Relaxed structures from a DFT study of BBB adsorbed on Si-terminated tetragonal MoSi2(112)

They can include metastable forms and reference structures, such as a clean host or a free molecule. Learned potentials proposed many of the starting structures, and made any amorphous part.

A slab (B3Mo24Si60), relaxed in rev-vdW-DF2 with the first 48 atoms held:
87
Lattice="12.8556 0 0 -3.222 9.6417 0 0 0 22.5" pbc="T T F"
Si 3.178 3.18 6
Si 9.606 3.18 6
Si -0.039 6.394 6
Si 6.389 6.394 6
Si 3.172 9.608 6
Si 9.6 9.608 6
Si 5.609 2.397 6.673
Si 12.036 2.397 6.673
Si 2.392 5.611 6.673
Si 8.82 5.611 6.673
Si -0.825 8.825 6.673
Si 5.603 8.825 6.673
Mo 1.581 1.583 7.321
Mo 8.009 1.583 7.321
Mo 4.793 4.797 7.321
Mo 11.22 4.797 7.321
Mo 1.576 8.011 7.321
Mo 8.004 8.011 7.321
Si 3.982 0.769 7.968
Si 10.41 0.769 7.968
Si 0.765 3.983 7.968
Si 7.193 3.983 7.968
Si 3.977 7.197 7.968
Si 10.404 7.197 7.968
Si 3.196 3.199 8.641
Si 9.624 3.199 8.641
Si -0.02 6.413 8.641
Si 6.407 6.413 8.641
Si 3.191 9.627 8.641
Si 9.619 9.627 8.641
Mo 5.597 2.385 9.289
Mo 12.024 2.385 9.289
Mo 2.38 5.599 9.289
Mo 8.808 5.599 9.289
Mo -0.836 8.813 9.289
Mo 5.591 8.813 9.289
Si 1.57 1.571 9.937
Si 7.997 1.571 9.937
Si 4.781 4.785 9.937
Si 11.209 4.785 9.937
Si 1.564 7.999 9.937
Si 7.992 7.999 9.937
Si 4 0.787 10.609
Si 10.428 0.787 10.609
Si 0.784 4.001 10.609
Si 7.212 4.001 10.609
Si 3.995 7.215 10.609
Si 10.423 7.215 10.609
Mo 9.616 3.187 11.237
Mo 12.83 0.004 11.274
Mo 3.193 3.192 11.267
Mo -0.022 6.41 11.307
Mo 6.405 6.397 11.286
Mo 3.178 9.613 11.273
Si 5.608 2.403 11.857
Si 12.018 2.393 11.873
Si 2.385 5.607 11.873
Si 8.816 5.607 11.905
Si -0.831 8.821 11.939
Si 5.611 8.804 11.854
Si 11.196 4.823 12.514
Si 1.589 1.609 12.628
Si 7.996 1.56 12.7
Si 4.812 4.779 12.73
Si 1.598 8.045 12.684
Si 8.017 7.998 12.753
Mo 10.435 7.24 13.127
Mo 4.008 0.821 13.181
Mo 10.44 0.8 13.176
Mo 0.759 3.995 13.191
Mo 7.277 4.005 13.204
Mo 4.011 7.223 13.186
Si 9.659 3.147 13.82
Si 3.185 3.135 13.868
Si 0.077 6.311 13.924
Si 6.411 6.43 13.879
Si 3.15 9.595 13.875
Si 9.621 9.623 13.853
Si 5.738 2.378 14.341
Si 5.553 8.984 14.342
Si 12.048 2.386 14.435
Si 2.64 5.455 14.371
Si 8.808 5.723 14.506
B 11.35 4.309 14.597
Si -0.928 9.079 14.555
B 10.895 5.843 15.122
B -1.146 7.253 15.171

A slab (B3Mo24Si60), relaxed in rev-vdW-DF2 with the first 48 atoms held:
87
Lattice="12.8556 0 0 -3.222 9.6417 0 0 0 22.5" pbc="T T F"
Si 3.178 3.18 6
Si 9.606 3.18 6
Si -0.039 6.394 6
Si 6.389 6.394 6
Si 3.172 9.608 6
Si 9.6 9.608 6
Si 5.609 2.397 6.673
Si 12.036 2.397 6.673
Si 2.392 5.611 6.673
Si 8.82 5.611 6.673
Si -0.825 8.825 6.673
Si 5.603 8.825 6.673
Mo 1.581 1.583 7.321
Mo 8.009 1.583 7.321
Mo 4.793 4.797 7.321
Mo 11.22 4.797 7.321
Mo 1.576 8.011 7.321
Mo 8.004 8.011 7.321
Si 3.982 0.769 7.968
Si 10.41 0.769 7.968
Si 0.765 3.983 7.968
Si 7.193 3.983 7.968
Si 3.977 7.197 7.968
Si 10.404 7.197 7.968
Si 3.196 3.199 8.641
Si 9.624 3.199 8.641
Si -0.02 6.413 8.641
Si 6.407 6.413 8.641
Si 3.191 9.627 8.641
Si 9.619 9.627 8.641
Mo 5.597 2.385 9.289
Mo 12.024 2.385 9.289
Mo 2.38 5.599 9.289
Mo 8.808 5.599 9.289
Mo -0.836 8.813 9.289
Mo 5.591 8.813 9.289
Si 1.57 1.571 9.937
Si 7.997 1.571 9.937
Si 4.781 4.785 9.937
Si 11.209 4.785 9.937
Si 1.564 7.999 9.937
Si 7.992 7.999 9.937
Si 4 0.787 10.609
Si 10.428 0.787 10.609
Si 0.784 4.001 10.609
Si 7.212 4.001 10.609
Si 3.995 7.215 10.609
Si 10.423 7.215 10.609
Mo 3.184 3.186 11.327
Mo 9.619 3.194 11.27
Mo -0.02 6.411 11.274
Mo 6.396 6.403 11.273
Mo 3.201 9.602 11.276
Mo 9.6 9.622 11.274
Si 5.6 2.392 11.948
Si 12.053 2.397 11.861
Si 2.388 5.615 11.869
Si 8.816 5.61 11.851
Si -0.844 8.822 11.897
Si 5.602 8.829 11.857
Si 1.598 8.013 12.515
Si 8.033 1.594 12.627
Si 1.563 1.591 12.7
Si 11.214 4.821 12.711
Si 8.004 7.994 12.708
Si 4.79 4.748 12.753
Mo 4.048 0.745 13.082
Mo 10.432 0.819 13.183
Mo 7.228 4.01 13.185
Mo 0.798 4.069 13.206
Mo -2.408 7.24 13.184
Mo 4.014 7.232 13.176
Si 12.743 0.032 13.849
Si 9.544 3.189 13.869
Si 6.398 6.346 13.868
Si 0.017 6.556 13.891
Si 3.179 9.567 13.906
Si 3.076 3.048 14.103
Si 11.887 2.712 14.338
Si 2.661 5.471 14.327
Si 8.885 5.68 14.327
Si 5.83 8.712 14.34
B 1.206 8.484 14.488
Si 5.898 2.223 14.556
Si -1.133 9.073 14.555
B 4.082 1.735 15.234
B 3.761 0.104 15.365

A slab (B3Mo24Si60), relaxed in rev-vdW-DF2 with the first 48 atoms held:
87
Lattice="12.8556 0 0 -3.222 9.6417 0 0 0 22.5" pbc="T T F"
Si 3.178 3.18 6
Si 9.606 3.18 6
Si -0.039 6.394 6
Si 6.389 6.394 6
Si 3.172 9.608 6
Si 9.6 9.608 6
Si 5.609 2.397 6.673
Si 12.036 2.397 6.673
Si 2.392 5.611 6.673
Si 8.82 5.611 6.673
Si -0.825 8.825 6.673
Si 5.603 8.825 6.673
Mo 1.581 1.583 7.321
Mo 8.009 1.583 7.321
Mo 4.793 4.797 7.321
Mo 11.22 4.797 7.321
Mo 1.576 8.011 7.321
Mo 8.004 8.011 7.321
Si 3.982 0.769 7.968
Si 10.41 0.769 7.968
Si 0.765 3.983 7.968
Si 7.193 3.983 7.968
Si 3.977 7.197 7.968
Si 10.404 7.197 7.968
Si 3.196 3.199 8.641
Si 9.624 3.199 8.641
Si -0.02 6.413 8.641
Si 6.407 6.413 8.641
Si 3.191 9.627 8.641
Si 9.619 9.627 8.641
Mo 5.597 2.385 9.289
Mo 12.024 2.385 9.289
Mo 2.38 5.599 9.289
Mo 8.808 5.599 9.289
Mo -0.836 8.813 9.289
Mo 5.591 8.813 9.289
Si 1.57 1.571 9.937
Si 7.997 1.571 9.937
Si 4.781 4.785 9.937
Si 11.209 4.785 9.937
Si 1.564 7.999 9.937
Si 7.992 7.999 9.937
Si 4 0.787 10.609
Si 10.428 0.787 10.609
Si 0.784 4.001 10.609
Si 7.212 4.001 10.609
Si 3.995 7.215 10.609
Si 10.423 7.215 10.609
Mo 3.197 3.191 11.324
Mo 9.62 3.177 11.251
Mo -0.024 6.411 11.279
Mo 6.385 6.406 11.263
Mo 3.186 9.625 11.278
Mo 9.617 9.626 11.279
Si 8.822 5.604 11.837
Si 5.594 2.391 11.941
Si 12.047 2.379 11.868
Si 2.398 5.617 11.861
Si -0.855 8.828 11.877
Si 5.602 8.826 11.857
Si 8.055 1.582 12.629
Si 1.564 1.611 12.651
Si 4.837 4.822 12.706
Si 11.178 4.766 12.693
Si 7.99 7.989 12.69
Si 1.57 8.053 12.664
Mo 10.419 7.196 13.131
Mo 3.968 0.815 13.22
Mo 10.472 0.803 13.188
Mo 0.794 4.037 13.169
Mo 7.265 4.023 13.153
Mo 3.995 7.267 13.175
Si 9.563 3.197 13.856
Si 3.157 3.399 13.931
Si -0.072 6.325 13.853
Si 6.393 6.388 13.867
Si 3.175 9.62 13.883
Si 9.642 9.557 13.894
Si 8.811 5.725 14.325
Si 5.747 8.797 14.348
Si 11.882 2.684 14.363
Si 2.342 5.8 14.356
Si -0.624 8.567 14.383
Si 6.027 2.317 14.512
B 1.762 0.739 14.693
B 4.253 2.308 15.23
B 2.894 1.593 15.366
